Relaxed surfaces of LaRhIn2 (Cmcm)

Miller indices refer to the conventional cell with roughly a = 4.5 Å, b = 10.3 Å, c = 8.0 Å. A slab's termination, or an adsorbate's site, needn't be the most stable one. Unless it was free, the lattice is the bulk crystal's, which may come from another functional.

A (112) slab with C added as an adsorbate (1 C, 12 In, 6 La and 6 Rh atoms), relaxed in RPBE with the first 14 atoms held:
25
Lattice="5.6724 0 0 -1.9046 11.727 0 0 0 22.9642" pbc="T T F"
In 3.024 1.488 6.489
In -0.441 7.92 6.951
Rh 0.065 10.666 6.993
La -0.449 4.322 7.12
In 2.463 6.359 7.29
La 2.439 9.948 7.329
Rh 1.844 3.66 7.929
In 0.391 1.115 8.067
Rh 3.748 7.678 9.56
In -0.49 10.129 9.594
In 3.328 4.905 10.039
La 3.21 1.364 10.121
La 0.579 6.891 10.343
In 0.461 3.35 10.425
Rh 0.16 0.592 10.912
In 2.401 9.859 10.856
Rh 1.665 4.916 12.379
In 3.547 7.156 12.358
C -0.052 6.027 12.866
In 1.404 2.127 13.117
La -0.632 10.276 13.195
In 4.252 0.615 13.491
La 4.303 4.144 13.502
Rh 2.552 9.611 13.526
In 1.128 7.349 14.271

A (112) slab with C added as an adsorbate (1 C, 12 In, 6 La and 6 Rh atoms), relaxed in RPBE with the first 14 atoms held:
25
Lattice="5.6724 0 0 -1.9046 11.727 0 0 0 22.9642" pbc="T T F"
In 3.024 1.488 6.489
In -0.441 7.92 6.951
Rh 0.065 10.666 6.993
La -0.449 4.322 7.12
In 2.463 6.359 7.29
La 2.439 9.948 7.329
Rh 1.844 3.66 7.929
In 0.391 1.115 8.067
Rh 3.748 7.678 9.56
In -0.49 10.129 9.594
In 3.328 4.905 10.039
La 3.21 1.364 10.121
La 0.579 6.891 10.343
In 0.461 3.35 10.425
Rh 0.04 0.584 10.893
In 2.377 9.846 10.87
Rh 1.783 4.652 12.424
In 3.344 7.049 12.461
In 1.327 1.767 13.14
La -0.588 9.952 13.135
Rh 1.779 9.256 13.468
In 4.218 0.253 13.6
La 4.249 3.817 13.654
C 0.801 4.512 14.017
In 0.585 6.826 14.148

A (112) slab with C added as an adsorbate (1 C, 12 In, 6 La and 6 Rh atoms), relaxed in RPBE with the first 14 atoms held:
25
Lattice="5.6724 0 0 -1.9046 11.727 0 0 0 22.9642" pbc="T T F"
In 3.024 1.488 6.489
In -0.441 7.92 6.951
Rh 0.065 10.666 6.993
La -0.449 4.322 7.12
In 2.463 6.359 7.29
La 2.439 9.948 7.329
Rh 1.844 3.66 7.929
In 0.391 1.115 8.067
Rh 3.748 7.678 9.56
In -0.49 10.129 9.594
In 3.328 4.905 10.039
La 3.21 1.364 10.121
La 0.579 6.891 10.343
In 0.461 3.35 10.425
Rh 0.12 0.565 10.842
In 2.471 9.841 10.912
Rh 1.712 4.922 12.373
In 3.463 7.221 12.427
C 3.019 1.413 12.711
La -0.206 10.454 13.017
In 1.016 2.164 13.148
La 3.874 3.703 13.296
Rh 1.961 9.305 13.536
In 4.549 0.228 13.776
In 0.634 6.924 13.92

A (112) slab with C added as an adsorbate (1 C, 12 In, 6 La and 6 Rh atoms), relaxed in RPBE with the first 14 atoms held:
25
Lattice="5.6724 0 0 -1.9046 11.727 0 0 0 22.9642" pbc="T T F"
In 3.024 1.488 6.489
In -0.441 7.92 6.951
Rh 0.065 10.666 6.993
La -0.449 4.322 7.12
In 2.463 6.359 7.29
La 2.439 9.948 7.329
Rh 1.844 3.66 7.929
In 0.391 1.115 8.067
Rh 3.748 7.678 9.56
In -0.49 10.129 9.594
In 3.328 4.905 10.039
La 3.21 1.364 10.121
La 0.579 6.891 10.343
In 0.461 3.35 10.425
In 2.376 9.861 10.841
Rh 0.223 0.486 11.003
C 4.921 1.945 12.024
Rh 1.838 4.741 12.42
In 3.393 7.164 12.402
La -0.581 10.064 13.09
In 1.329 2.043 13.302
La 4.204 3.89 13.351
Rh 1.796 9.345 13.446
In 4.173 0.335 13.658
In 0.715 6.818 13.921

A (112) slab (12 In, 6 La and 6 Rh atoms), relaxed in RPBE with the first 14 atoms held:
24
Lattice="5.6724 0 0 -1.9046 11.727 0 0 0 22.9642" pbc="T T F"
In 3.024 1.488 6.489
In -0.441 7.92 6.951
Rh 0.065 10.666 6.993
La -0.449 4.322 7.12
In 2.463 6.359 7.29
La 2.439 9.948 7.329
Rh 1.844 3.66 7.929
In 0.391 1.115 8.067
Rh 3.748 7.678 9.56
In -0.49 10.129 9.594
In 3.328 4.905 10.039
La 3.21 1.364 10.121
La 0.579 6.891 10.343
In 0.461 3.35 10.425
Rh 0.061 0.573 10.909
In 2.37 9.862 10.863
In 3.402 7.182 12.396
Rh 1.923 4.649 12.527
La -0.545 10.083 13.142
In 1.324 1.942 13.17
La 4.227 3.982 13.346
In 4.234 0.388 13.529
Rh 1.831 9.372 13.471
In 0.763 6.825 13.965

A (112) slab with CH3 added as an adsorbate (1 C, 3 H, 12 In, 6 La and 6 Rh atoms), relaxed in RPBE with the first 14 atoms held:
28
Lattice="5.6724 0 0 -1.9046 11.727 0 0 0 22.9642" pbc="T T F"
In 3.024 1.488 6.489
In -0.441 7.92 6.951
Rh 0.065 10.666 6.993
La -0.449 4.322 7.12
In 2.463 6.359 7.29
La 2.439 9.948 7.329
Rh 1.844 3.66 7.929
In 0.391 1.115 8.067
Rh 3.748 7.678 9.56
In -0.49 10.129 9.594
In 3.328 4.905 10.039
La 3.21 1.364 10.121
La 0.579 6.891 10.343
In 0.461 3.35 10.425
Rh 0.071 0.569 10.895
In 2.381 9.864 10.865
In 3.373 7.166 12.405
Rh 1.979 4.631 12.465
In 1.341 1.941 13.143
La -0.533 10.109 13.106
In 4.258 0.363 13.516
La 4.235 3.99 13.478
Rh 1.777 9.331 13.471
In 0.606 6.743 13.845
C -0.378 5.724 15.707
H 4.191 5.772 15.74
H -0.01 4.704 15.905
H -0.032 6.343 16.547

A (112) slab with CH3 added as an adsorbate (1 C, 3 H, 12 In, 6 La and 6 Rh atoms), relaxed in RPBE with the first 14 atoms held:
28
Lattice="5.6724 0 0 -1.9046 11.727 0 0 0 22.9642" pbc="T T F"
In 3.024 1.488 6.489
In -0.441 7.92 6.951
Rh 0.065 10.666 6.993
La -0.449 4.322 7.12
In 2.463 6.359 7.29
La 2.439 9.948 7.329
Rh 1.844 3.66 7.929
In 0.391 1.115 8.067
Rh 3.748 7.678 9.56
In -0.49 10.129 9.594
In 3.328 4.905 10.039
La 3.21 1.364 10.121
La 0.579 6.891 10.343
In 0.461 3.35 10.425
Rh 0.119 0.562 10.916
In 2.367 9.841 10.947
In 3.408 7.249 12.386
Rh 1.924 4.707 12.526
In 1.359 1.998 13.214
La -0.513 10.113 13.201
In 4.248 0.485 13.329
La 4.257 4.056 13.328
Rh 1.907 9.457 13.761
In 0.789 6.867 13.946
C 1.887 9.894 15.873
H 2.477 10.776 16.165
H 0.87 10.042 16.274
H 2.313 9.011 16.375
